Relaxed structures: Zr3Ba on amorphous SiO2

The learned potential PET-MAD made the oxide and the electrode by melting and quenching. DFT then relaxed the atoms toward forces of 0.1 eV/Å.

A periodic stack of oxide and electrode (Ba9O68Si34Zr27), relaxed in r2SCAN:
138
Lattice="10.5 0 0 0 10.5 0 0 0 25.8687" pbc="T T T"
O 1.675 3.517 0.006
O 4.043 2.362 0.09
Si 2.22 7.68 0.118
O 6.397 8.232 0.194
O 1.786 6.122 0.299
Si 4.965 8.973 0.444
O 8.839 9.385 0.355
O 8.386 3.606 0.486
Si 2.804 2.887 0.946
Si 7.767 8.403 1.037
O 6.473 1.855 1.11
O 8.491 6.958 1.342
O 1.79 8.609 1.374
Si 7.852 2.542 1.62
O 2.141 1.654 1.754
O 8.956 1.377 1.927
O 3.318 3.986 2.019
O 4.728 9.127 2.049
O 7.307 8.915 2.511
O 10.49 9.729 2.801
Si 8.69 6.498 2.86
Si 1.501 9.085 2.898
O 7.51 3.246 3.072
Si 9.703 0.616 3.163
O 9.652 5.179 3.218
Si 5.853 9.262 3.191
Si 1.91 1.441 3.339
Si 3.56 3.884 3.611
O 2.336 10.362 3.585
O 6.067 0.281 3.733
O 0.356 1.609 3.735
O 7.299 6.284 3.693
O 1.92 7.793 3.804
O 5.06 3.411 3.91
O 9.616 7.432 3.883
O 2.681 2.607 4.166
O 3.268 5.354 4.216
O 8.67 0.363 4.366
Si 6.571 3.293 4.399
O 5.442 8.389 4.468
Si 10.079 6.009 4.596
Si 2.41 6.607 4.845
Si 7.168 0.477 4.921
O 0.998 5.84 5.258
Si 7.383 5.99 5.306
O 6.887 2.019 5.391
O 6.746 4.51 5.478
O 8.962 5.769 5.771
O 3.052 7.199 6.147
Si 5.795 8.564 6.119
O 6.955 9.864 6.071
O 6.73 7.107 6.252
Ba 2.693 9.682 6.897
Ba 4.309 5.885 8.018
Ba 7.035 2.489 8.405
Ba 10.084 5.857 8.464
Ba 7.069 9.042 9.39
Zr 2.053 2.538 9.488
Zr 0.601 10.364 10.216
Zr 3.533 0.224 10.362
Zr 2.332 7.912 10.5
Zr 9.78 2.971 10.916
Zr 4.38 3.082 11.281
Zr 1.981 4.93 11.288
Zr 7.653 4.844 11.46
Zr 4.729 6.647 11.635
Zr 10.413 7.46 11.888
Zr 6.721 1.757 12.02
Zr 1.532 1.906 12.358
Zr 9.326 0.07 12.565
Zr 5.012 9.583 12.636
Zr 7.451 7.685 12.671
Zr 1.844 9.565 13.08
Zr -0.001 4.817 13.42
Zr 5.753 4.625 13.691
Zr 2.332 6.76 13.848
Zr 8.415 2.827 13.946
Zr 4.426 1.584 14.047
Zr 2.824 3.771 14.243
Zr 9.879 8.419 14.636
Zr 7.23 10.289 14.578
Zr 5.447 7.537 14.763
Zr 0.22 1.042 14.944
Zr 8.078 5.842 14.98
Ba 3.118 9.709 16.885
Ba 0.387 4.582 16.965
Ba 5.678 3.903 17.203
Ba 7.572 8.64 17.936
O 3.1 0.383 19.044
Si 4.585 8.857 19.841
O 7.782 0.771 19.881
O 4.798 4.877 20.004
O 9.872 9.591 20.043
O 3.043 2.832 20.071
O 5.653 2.494 20.247
O 5.572 10.253 20.224
Si 2.818 1.215 20.328
O 5.594 7.472 20.343
Si 6.347 1.091 20.66
Si 4.391 3.446 20.716
Si 8.558 10.218 20.843
O 1.296 0.956 20.863
Si 5.216 6.094 21.05
Si 0.326 10.263 21.238
O 3.665 8.915 21.275
O 7.576 9.056 21.406
O 3.768 0.963 21.687
O 9.501 0.427 21.975
O 6.427 5.407 21.972
O 3.908 6.216 22.045
O 6.985 1.361 22.177
O 0.913 9.104 22.192
O 4.117 3.669 22.302
Si 3.969 10.01 22.418
Si 6.845 8.868 22.875
O 5.493 9.79 23.012
Si 3.774 5.024 23.151
O 6.317 7.445 23.358
Si 7.441 1.91 23.638
Si 6.412 5.855 23.561
O 2.854 10.01 23.636
O 8.359 3.251 23.651
Si 1.359 9.372 23.73
O 2.308 5.011 23.836
O 8.15 9.098 23.805
O 5.015 5.271 24.198
O 6.036 2.132 24.409
O 0.138 10.199 24.444
O 7.662 5.498 24.529
O 8.305 0.962 24.636
O 1.457 8.03 24.606
Si 9.046 10.044 24.745
O 10.236 4.845 24.823
Si 8.697 4.283 24.878
Si 1.339 4.915 25.149
O 3.801 8.008 25.749
O 5.076 10.474 25.724
Si 5.419 1.56 25.78

A periodic stack of oxide and electrode (Ba9O68Si34Zr27), relaxed in r2SCAN:
138
Lattice="10.5 0 0 0 10.5 0 0 0 26.2026" pbc="T T T"
O 3.509 0.327 0.142
O 1.076 5.877 0.216
O 2.532 3.735 0.695
O 5.133 8.884 0.836
Si 6.512 8.057 0.875
O 9.819 7.622 1.101
O 7.695 9.109 1.165
Si 4.108 10.009 1.385
Si 0.261 6.377 1.522
O 9.927 10.264 1.777
O 1.546 1.522 1.868
Si 9.121 8.868 1.874
O 6.401 6.871 2.016
O 2.846 9.16 1.981
Si 2.312 2.952 2.114
O 9.899 5.122 2.128
O 4.844 0.567 2.381
Si 0.176 0.963 2.575
O 1.271 7.019 2.636
O 9.763 2.334 2.719
O 3.841 6.79 2.726
O 3.679 2.76 2.946
Si 2.615 7.858 2.914
O 1.361 3.807 3.133
Si 10.226 3.86 3.122
Si 5.334 7.158 3.189
O 8.814 8.378 3.389
O 5.486 8.789 3.544
Si 4.511 1.546 3.648
O 0.595 0.226 3.962
O 2.662 8.436 4.425
O 3.536 0.631 4.607
O 5.709 2.18 4.551
O 9.685 4.17 4.596
O 5.616 6.803 4.79
Si 8.719 8.048 4.955
Si 5.765 8.458 5.121
O 8.666 6.486 5.299
Si 3.145 9.724 5.312
O 7.313 8.749 5.547
Si 0.253 10.291 5.511
O 10.004 8.793 5.629
O 7.259 4.21 5.662
Si 8.756 4.887 5.758
Si 6.046 3.081 5.948
O 4.579 9.161 6.009
O 9.909 0.899 6.202
O 1.785 10.019 6.174
O 4.68 3.751 6.502
Ba 1.171 2.837 6.622
O 9.618 4.782 7.103
O 6.513 2.169 7.21
Ba 5.064 6.199 7.606
Ba 0.881 7.365 7.699
Ba 7.599 10.36 7.856
Zr 4.574 2.835 8.588
Si 9.831 1.701 9.109
Zr 7.445 3.106 9.14
Zr 10.026 4.396 9.361
Zr 2.803 4.779 10.312
Zr 1.588 2.182 10.42
Zr 8.317 7.165 10.557
Zr 0.21 9.727 10.595
Zr 3.306 0.041 10.777
Zr 5.583 5.252 10.931
Zr 3.935 7.768 11.006
Zr 0.822 6.731 11.072
Zr 5.719 2.072 11.321
Zr 6.663 9.604 11.308
Zr 8.959 1.516 11.599
Zr 8.114 4.442 11.885
Zr 0.73 3.869 12.764
Zr 3.427 2.579 12.971
Zr 9.182 8.97 13.008
Zr 0.991 0.797 13.139
Zr 3.388 5.92 13.248
Zr 6.619 7.083 13.195
Zr 1.777 8.431 13.307
Zr 4.517 9.772 13.277
Zr 9.857 6.167 13.72
Zr 7.058 0.776 13.779
Zr 5.8 3.896 13.861
Zr 8.895 2.997 14.295
Ba 1.636 4.497 16.306
Ba 9.865 10.102 16.379
Ba 4.588 0.731 16.521
Ba 7.719 5.683 16.703
O 10.049 4.948 17.902
Si 0.648 1.6 18.883
O 2.192 2.066 19.44
Si 9.821 4.403 19.354
O 10.281 2.873 19.695
O 8.153 4.302 19.666
O 4.613 0.794 19.775
O 0.147 0.367 20.042
O 5.698 5.691 20.017
O 10.377 8.082 20.149
Si 3.531 2.018 20.272
O 4.288 3.443 20.309
Si 7.221 5.315 20.549
O 10.4 5.404 20.559
O 8.126 6.639 20.76
Si 0.063 9.528 20.912
Ba 8.213 1.745 20.97
Si 9.753 6.816 20.997
Si 4.997 4.646 21.114
Si 4.558 0.159 21.311
O 3.937 9.196 21.599
O 6.536 4.301 21.718
O 3.454 1.321 21.767
O 9.139 9.648 21.788
O 1.311 9.417 21.941
O 5.973 0.379 22.132
O 3.96 5.186 22.213
O 9.888 7.292 22.576
Si 2.676 8.902 22.625
O 2.595 7.319 22.958
Si 8.947 8.556 23.032
O 7.473 7.908 23.177
O 10.083 1.594 23.33
Si 3.619 6.164 23.468
Si 6.052 0.411 23.794
O 5.013 6.918 23.83
O 2.981 9.71 23.991
O 7.551 0.997 24.134
Si 6.248 7.864 24.232
O 4.753 1.239 24.292
O 9.313 9.523 24.312
Si 9.148 0.658 24.396
O 5.839 9.428 24.378
O 2.058 1.567 24.557
Si 0.555 2.134 24.616
O 2.958 5.285 24.676
Si 3.317 0.588 24.779
O 0.754 3.716 24.914
O 9.99 1.342 25.643
Si 1.858 4.648 25.709
O 6.767 7.334 25.664

A periodic stack of oxide and electrode (Ba9O68Si34Zr27), relaxed in r2SCAN:
138
Lattice="10.5 0 0 0 10.5 0 0 0 25.7688" pbc="T T T"
Si 2.831 5.435 0.001
Si 1.494 9.646 0.006
O 0.996 8.204 0.438
O 1.317 5.623 0.576
Si 0.211 6.821 0.554
Si 3.767 2.942 1.15
O 3.746 4.575 1.052
O 5.738 8.367 1.075
O 1.499 0.137 1.279
Si 1.075 1.7 1.394
O 9.772 6.979 1.84
O 2.376 2.525 1.866
O 5.007 2.308 1.966
O 6.507 0.067 2.365
O 10.327 1.914 2.393
Si 6.226 8.95 2.51
O 7.598 8.176 2.884
Si 5.765 1.345 3.035
Si 8.895 7.246 3.172
O 8.47 5.736 3.607
O 5.055 8.769 3.618
O 6.729 2.321 3.893
Si 10.311 2.131 3.997
O 4.727 0.774 4.138
O 10.276 3.745 4.273
O 9.732 7.943 4.374
O 1.096 1.369 4.544
O 9.009 1.547 4.795
Si 9.152 4.837 4.767
O 2.757 9.78 4.826
Si 4.381 9.769 4.751
Si 7.672 2.371 5.25
O 7.992 3.95 5.447
O 2.761 4.767 5.4
O 1.578 7.199 5.375
Si 1.918 0.442 5.643
Ba 4.531 3.151 5.695
Si -0.001 7.322 5.709
O 9.82 5.823 5.835
Si 2.49 6.095 6.217
O 5.006 9.495 6.2
O 2.872 1.448 6.404
O 6.982 1.885 6.596
O 0.785 10.342 6.63
O 3.832 6.797 6.88
O 10.181 8.174 7.048
Ba 1.02 3.158 7.226
Ba 7.576 9.799 7.201
O 1.469 5.697 7.426
Zr 3.83 8.732 7.876
Si 0.816 9.26 7.99
Zr 4.967 5.751 8.535
Zr 6.652 3.001 8.723
Si 4.009 3.398 8.983
Zr 1.179 6.355 9.28
Zr 4.113 0.964 10.062
Zr 9.38 8.593 10.264
Zr 1.994 9.142 10.369
Zr 5.684 8.888 10.484
Zr 0.044 1.055 10.553
Zr 7.452 0.979 10.736
Zr 9.446 4.026 10.751
Zr 7.227 6.098 10.789
Zr 1.996 3.733 10.871
Zr 3.818 6.62 10.966
Zr 5.014 3.677 11.5
Zr 0.476 6.488 12.021
Zr 2.302 1.163 12.624
Zr 7.649 8.685 12.659
Zr 5.657 0.607 12.921
Zr 7.365 3.427 12.854
Zr 0.299 9.327 12.91
Zr 3.529 8.73 13.18
Zr 9.057 1.191 13.344
Zr 2.882 5.46 13.325
Zr 0.354 3.762 13.548
Zr 8.619 5.843 13.508
Zr 5.725 6.375 13.465
Ba 4.318 3.061 15.332
Ba 0.875 6.653 15.988
Ba 1.118 0.491 16.06
Ba 7.239 9.446 16.128
Ba 8.21 3.337 16.456
O 9.069 0.769 17.179
Si 9.41 1.032 18.704
O 9.989 2.62 18.763
O 0.126 10.497 19.161
O 0.358 7.756 19.285
O 0.696 5.017 19.393
Si 6.623 1.6 19.585
O 5.695 0.189 19.744
O 8.185 0.955 19.752
Si 10.447 3.638 19.921
Si 0.198 9.188 20.115
Ba 6.065 4.822 20.176
Si 0.837 6.453 20.172
O 2.361 6.801 20.652
O 0.94 2.807 20.91
O 9.193 4.152 20.895
O 4.136 8.789 20.86
O 9.309 9.114 20.904
O 1.508 9.245 21.085
Si 5.381 9.811 21.061
O 6.439 2.3 21.204
Si 2.732 8.211 21.416
O 6.689 8.893 21.432
O 10.381 6.389 21.495
Si 8.18 9.149 22.032
Si 9.671 5.093 22.171
O 5.007 0.374 22.254
Si 0.86 2.813 22.53
Si 5.678 1.833 22.564
O 8.157 0.054 22.813
O 4.681 3.065 22.948
O 0.313 4.281 22.979
O 2.835 7.92 23.002
O 10.309 1.747 23.11
O 8.413 5.496 23.109
O 8.581 8.052 23.132
O 2.264 2.405 23.171
O 6.528 1.656 23.937
Si 3.441 3.128 23.992
Si 8.485 6.799 24.119
O 5.141 8.339 24.212
Si 7.608 0.51 24.269
O 2.934 4.618 24.36
Si 3.561 8.143 24.429
Si 10.311 1.218 24.633
O 0.486 10.248 24.656
O 9.807 6.596 25.001
O 8.788 1.162 25.142
O 7.216 7.033 25.088
O 2.968 9.472 25.138
O 7.099 9.742 25.112
Si 6.303 8.363 25.334
O 3.798 2.374 25.386
O 3.415 6.889 25.434
O 0.619 2.176 25.669

A periodic stack of oxide and electrode (Ba9O68Si34Zr27), relaxed in r2SCAN:
138
Lattice="10.5 0 0 0 10.5 0 0 0 25.332" pbc="T T T"
Si 7.438 4.104 0.056
O 6.172 5.099 0.139
O 3.549 8.874 0.169
O 0.08 2.844 0.372
O 8.747 4.761 0.734
Si 4.743 5.55 0.739
O 7.095 2.743 0.864
O 2.519 2.553 1.146
O 9.092 9.644 1.119
O 0.824 5.194 1.158
Si 10.119 4.114 1.266
O 4.779 6.963 1.539
Si 3.606 8.089 1.614
O 4.181 4.435 1.748
O 2.218 7.308 1.822
O 10.075 7.348 1.905
O 4.877 1.879 1.978
Si 0.912 6.474 2.141
Si 3.68 2.962 2.187
Si 6.415 2.287 2.257
Si 9.638 8.816 2.403
O 3.795 9.136 2.798
O 7.291 1.11 2.93
O 9.932 3.8 2.854
O 0.435 9.366 3.212
O 6.315 3.5 3.363
O 8.398 8.773 3.437
O 7.517 6.26 3.552
O 3.225 3.034 3.74
O 0.89 5.88 3.671
O 1.537 1.152 3.89
Si 7.325 7.803 4.109
O 5.88 8.406 4.093
Si 0.045 4.549 4.162
O 9.54 0.666 4.25
Si 4.367 9.01 4.324
Si 0.501 0.02 4.383
Si 8.038 1.066 4.389
O 4.576 0.042 4.845
Si 2.119 2.385 4.77
Si 6.628 3.307 4.945
O 8.062 2.576 5.003
O 0.994 3.57 4.982
Si 7.918 5.758 5.076
O 9.401 5.146 5.159
O 3.596 8.082 5.337
O 7.13 0.194 5.402
O 5.561 2.341 5.701
O 6.77 4.758 5.655
O 7.748 7.294 5.669
Si 5.634 0.675 5.896
O 0.794 10.044 5.88
O 2.507 1.933 6.257
Ba 1.332 7.563 6.445
O 5.403 0.248 7.393
Ba 5.441 7.807 7.448
Zr 1.384 0.656 7.722
Ba 4.07 3.384 7.829
Si 2.674 9.303 8.977
Zr 5.131 0.176 9.488
Zr 9.531 6.309 9.807
Zr 7.766 3.796 9.935
Zr 2.353 6.809 10.107
Zr 8.418 0.768 10.312
Zr 0.103 3.056 10.353
Zr 0.295 9.051 10.441
Zr 7.143 8.192 10.742
Zr 2.219 0.936 10.783
Zr 5.373 5.638 10.827
Zr 3.061 3.945 11.037
Zr 5.798 2.361 11.38
Zr 4.087 8.902 11.635
Zr 0.357 5.618 12.145
Zr 7.934 5.367 12.479
Zr 10.21 0.487 12.79
Zr 8.46 2.561 12.79
Zr 6.711 10.23 12.774
Zr 9.113 8.139 13.046
Zr 1.497 3.044 13.197
Zr 3.71 0.938 13.336
Zr 2.959 6.158 13.276
Zr 1.592 8.935 13.299
Zr 4.987 4.087 13.489
Zr 6.042 7.241 13.469
Zr 4.183 8.812 14.67
Ba 10.068 5.288 15.527
Ba 6.429 1.739 16.065
Ba 2.115 1.012 16.58
Ba 3.723 5.151 16.991
Ba 6.96 7.672 17.05
O 6.322 5.331 17.736
Si 4.133 2.422 18.723
O 2.44 3.101 18.71
O 7.697 3.492 19.091
Si 6.399 4.556 19.12
O 10.348 3.773 19.218
O 5.017 3.764 19.445
O 1.848 5.561 19.387
Si 1.454 4.031 19.61
O 9.37 1.427 19.857
Si 9.049 3.053 19.871
O 0.189 9.47 20.015
O 8.606 7.439 20.201
Ba 2.675 7.706 20.195
O 6.596 5.699 20.334
Si 10.015 0.32 20.822
Si 9.668 8.454 20.879
O 1.486 3.468 21.172
Si 7.503 6.691 21.203
O 8.756 3.38 21.426
O 8.948 9.778 21.561
O 0.07 7.559 21.919
O 0.483 0.929 21.983
O 6.822 7.955 21.987
O 8.27 5.845 22.336
O 2.399 5.45 22.441
Si 1.409 4.156 22.611
Si 8.82 4.367 22.689
O 10.388 4.532 23.051
O 3.408 7.674 23.091
O 5.06 9.688 23.181
Si 6.448 8.768 23.338
O 1.223 9.314 23.367
Si 0.669 0.326 23.493
Si 0.39 7.927 23.491
Si 2.724 6.341 23.737
O 2.022 3.464 23.941
O 7.878 3.772 23.861
Si 4.305 8.574 24.117
O 9.733 0.332 24.22
O 7.471 9.649 24.198
O 1.274 6.84 24.271
O 9.543 8.168 24.319
O 5.698 7.724 24.368
O 1.687 1.064 24.477
Si 8.935 9.586 24.848
O 3.658 5.708 24.856
Si 1.591 2.512 25.183

A periodic stack of oxide and electrode (Ba9O68Si34Zr27), relaxed in r2SCAN:
138
Lattice="10.5 0 0 0 10.5 0 0 0 25.8943" pbc="T T T"
O 1.59 1.483 -0.002
Si 0.639 2.815 0.144
O 4.972 7.753 0.357
O 1.185 4.292 0.458
O 1.138 9.388 0.499
O 7.471 9.631 0.512
O 0.639 6.821 0.976
Si 5.924 4.855 1.111
O 9.989 2.543 1.277
O 7.208 5.934 1.265
O 4.502 5.519 1.512
Si 1.358 8.15 1.542
Si 4.363 7.138 1.716
O 2.887 7.747 1.86
Si 7.779 9.861 2.099
O 6.558 3.931 2.333
O 9.338 10.286 2.253
Si 7.695 5.103 2.608
O 9.21 4.608 2.723
O 6.814 0.473 2.771
Si 9.99 3.181 2.777
O 1.25 0.684 2.962
O 7.626 8.487 2.982
O 0.701 8.591 2.958
O 5.201 7.51 3.053
O 1.059 3.333 3.183
Si 0.099 10.067 3.242
Si 6.63 7.53 3.821
Si 1.685 1.977 3.879
O 9.278 2.283 3.915
O 7.326 6.024 3.894
O 3.271 2.102 3.989
Si 6.553 0.712 4.391
O 5.833 2.134 4.716
O 10.194 10.22 4.819
O 5.532 10.052 4.887
O 7.965 0.597 5.163
Si 9.562 1.296 5.24
Si 4.307 2.496 5.236
O 0.897 1.825 5.295
O 6.526 7.805 5.423
O 4.259 4.074 5.544
Si 5.41 8.972 6.184
O 3.78 1.713 6.535
Ba 6.377 4.896 6.525
O 9.43 1.692 6.806
Ba 2.37 10.24 6.83
Ba 1.99 3.968 6.855
Ba 8.788 8.965 6.967
O 6.404 9.614 7.368
Zr 9.064 2.514 8.656
Zr 6.261 0.256 9.136
Zr 4.971 7.522 9.255
Zr 9.954 5.598 9.712
Zr 1.978 7.039 9.914
Zr 3.526 1.712 10.103
Si 6.566 2.946 10.055
Zr 7.067 5.856 10.297
Zr 1.27 3.284 10.373
Zr 4.251 4.566 10.373
Zr 0.816 10.487 10.42
Zr 3.701 9.482 10.504
Zr 9.311 8.423 10.586
Zr 8.4 0.891 11.075
Zr 9.007 3.75 11.613
Zr 6.639 8.829 11.617
Zr 4.125 6.808 12.177
Zr 5.603 1.329 12.258
Zr 1.083 5.28 12.408
Zr 1.131 8.216 12.672
Zr 2.81 0.307 12.828
Zr 6.471 4.337 13.045
Zr 8.7 6.561 12.964
Zr 0.421 1.96 13.064
Zr 3.407 3.316 13.067
Zr 9.144 9.68 13.386
Zr 8.077 1.722 14.171
Zr 9.401 4.075 14.689
Ba 5.346 9.424 15.059
Ba 1.966 6.112 15.768
Ba 0.755 0.815 16.29
Ba 5.815 3.356 16.518
Ba 8.124 6.932 16.858
Si 0.083 4.03 17.954
O 7.172 4.829 18.039
O 1.06 5.539 18.378
O 1.029 2.605 18.518
O 9.442 3.975 19.192
Si 7.947 4.602 19.413
O 2.098 0.24 19.616
O 2.106 7.875 19.695
Si 1.19 1.655 19.844
Si 1.577 6.263 19.765
O 10.206 0.872 20.035
O 8.222 6.106 20.041
O 9.318 8.432 19.965
O 2.727 5.225 20.299
O 7.056 3.71 20.461
Si 2.016 9.331 20.512
Si 9.717 9.902 20.648
O 0.303 6.321 20.752
Si 9.33 6.99 20.814
O 1.929 2.672 20.96
O 4.497 3.349 21.179
Si 2.969 3.943 21.296
O 0.604 9.411 21.349
O 8.327 10.165 21.412
Si 6.071 3.123 21.6
O 3.09 9.484 21.72
O 6.447 1.534 21.847
O 8.998 7.031 22.396
Si 7.726 0.735 22.453
O 8.958 1.765 22.744
O 2.803 4.694 22.761
O 6.327 3.856 23.007
O 2.236 7.425 22.962
Si 2.655 9.003 23.223
Si 2.999 6.099 23.569
O 4.561 6.511 23.803
O 1.575 10.002 23.928
O 7.501 10.479 23.877
Si 9.023 6.655 23.98
O 3.928 9.024 24.213
Si 9.269 1.978 24.316
O 7.907 5.502 24.27
O 6.443 8.251 24.253
Si 7.085 4.109 24.403
O 10.4 5.976 24.516
O 10.493 2.994 24.551
Si 4.96 7.853 24.647
O 8.875 8.114 24.72
O 7.957 2.798 24.861
Si 7.629 9.165 24.859
O 9.864 0.56 24.986
O 2.446 6.019 25.08
Si 0.929 0.084 25.313
O 5.917 4.245 25.53
Si 0.984 5.762 25.7

A periodic stack of oxide and electrode (Ba9O68Si34Zr27), relaxed in r2SCAN:
138
Lattice="10.5 0 0 0 10.5 0 0 0 24.1315" pbc="T T T"
Si 6.028 5.206 0.298
O 8.439 3.016 0.351
Si 3.243 6.29 0.451
O 2.323 4.95 0.643
O 4.83 10.022 0.59
O 7.349 10.416 0.575
Si 3.491 0.42 0.918
O 4.722 5.887 0.886
Si 10.191 7.509 0.885
O 10.471 5.911 0.979
O 8.573 7.66 0.97
O 0.351 3.253 1.332
O 7.184 5.345 1.427
Si 0.97 4.762 1.515
O 2.776 7.358 1.55
O 2.394 9.947 1.582
Si 9.337 2.739 1.651
O 3.615 1.645 1.992
Si 7.739 6.74 2.006
Si 7.646 0.453 2.071
O 9.139 1.163 2.088
O 0.442 8.303 2.091
Si 2.036 8.56 2.313
O 6.641 1.69 2.386
O 6.454 7.563 2.552
O 8.775 3.696 2.83
O 1.196 4.954 3.118
O 5.011 3.573 3.222
O 8.814 6.535 3.2
O 7.377 9.875 3.289
Si 3.792 2.431 3.388
Si 6.125 2.445 3.705
Si 6.547 8.552 3.82
O 2.483 8.608 3.87
O 2.402 2.867 4.076
O 4.863 1.541 4.366
Si 8.692 3.717 4.431
O 5.09 8.842 4.443
Si 1.327 4.07 4.474
O 7.385 2.705 4.72
Si 8.641 6.641 4.804
O 10.278 3.486 4.89
O 7.404 7.749 4.992
Si 3.596 8.379 5.06
O 8.138 5.079 5.151
O 3.636 6.813 5.515
O 1.833 4.887 5.745
O 9.854 6.94 5.737
O 3.34 9.331 6.327
Ba 5.47 0.623 6.84
Si 2.761 5.957 6.8
Ba 10.319 8.996 7.066
Ba 5.98 6.448 7.316
Ba 10.059 4.674 7.591
Zr 2.949 9.071 8.467
Zr 2.281 1.442 9.407
Zr 2.647 6.217 9.431
Zr 4.49 3.795 9.748
Zr 7.134 2.525 9.776
Zr 4.902 0.309 10.198
Zr 9.837 0.404 10.2
Zr 7.699 8.649 10.25
Zr 1.248 3.847 10.632
Zr 10.323 6.82 10.59
Zr 7.168 5.565 10.655
Zr 4.806 7.789 10.707
Zr 2.209 9.424 11.339
Zr 9.045 3.118 11.852
Zr 7.358 0.485 12.08
Zr 3.478 2.275 12.158
Zr 4.133 5.288 12.487
Zr 0.782 1.293 12.58
Zr 6.299 3.382 12.624
Zr 9.767 9.042 12.692
Zr 8.899 5.966 13.137
Zr 1.387 6.939 13.086
Zr 6.658 7.827 13.145
Zr 0.966 4.243 13.425
Zr 4.754 10.337 13.428
Zr 3.88 7.747 13.991
Zr 1.994 9.771 14.431
Ba 8.526 1.189 15.495
Ba 3.07 2.69 15.814
Ba 6.449 5.625 16.31
Ba 0.039 7.01 16.575
O 6.699 1.018 17.44
Ba 5.018 9.574 17.426
O 8.916 1.985 18.371
Si 7.728 8.034 18.539
O 6.165 7.107 18.635
Si 7.302 1.615 18.774
O 1.279 2.061 18.753
O 3.903 2.659 18.997
O 6.547 3.058 19.099
Si 10.211 2.146 19.319
O 0.843 5.953 19.286
O 4.903 5.062 19.508
Si 5.136 3.476 19.749
Si 2.528 2.34 19.816
O 5.111 9.822 19.899
O 10.085 3.635 20.004
Si 5.784 6.348 20.023
O 7.564 8.699 20.094
O 7.266 0.776 20.169
O 10.167 0.925 20.352
Si 0.789 4.649 20.357
O 2.117 3.749 20.519
Si 1.029 6.966 20.614
O 2.53 7.499 20.601
Si 6.51 9.852 20.619
O 7.135 5.726 20.698
O 2.801 1.198 20.911
O 0.046 8.194 20.899
O 4.993 7.234 21.127
O 4.981 3.182 21.34
O 0.753 5.684 21.626
Si 3.616 7.799 21.766
Si 10.154 0.678 21.934
O 7.401 2.777 22.093
Si 2.634 0.271 22.238
Si 7.809 5.957 22.152
O 3.44 9.367 22.165
O 8.522 7.364 22.273
Si 9.686 8.437 22.273
O 6.402 9.637 22.298
O 9.146 9.971 22.312
O 1.052 0.034 22.377
O 8.869 4.773 22.549
O 9.909 2.149 22.584
Si 5.879 2.779 22.619
Si 8.714 3.199 22.904
O 3.248 6.918 23.09
O 5.558 1.337 23.177
O 6.565 6.038 23.17
O 2.988 1.024 23.632
O 0.123 8.117 23.577
Si 6.065 10.398 23.682
O 5.67 3.732 23.907
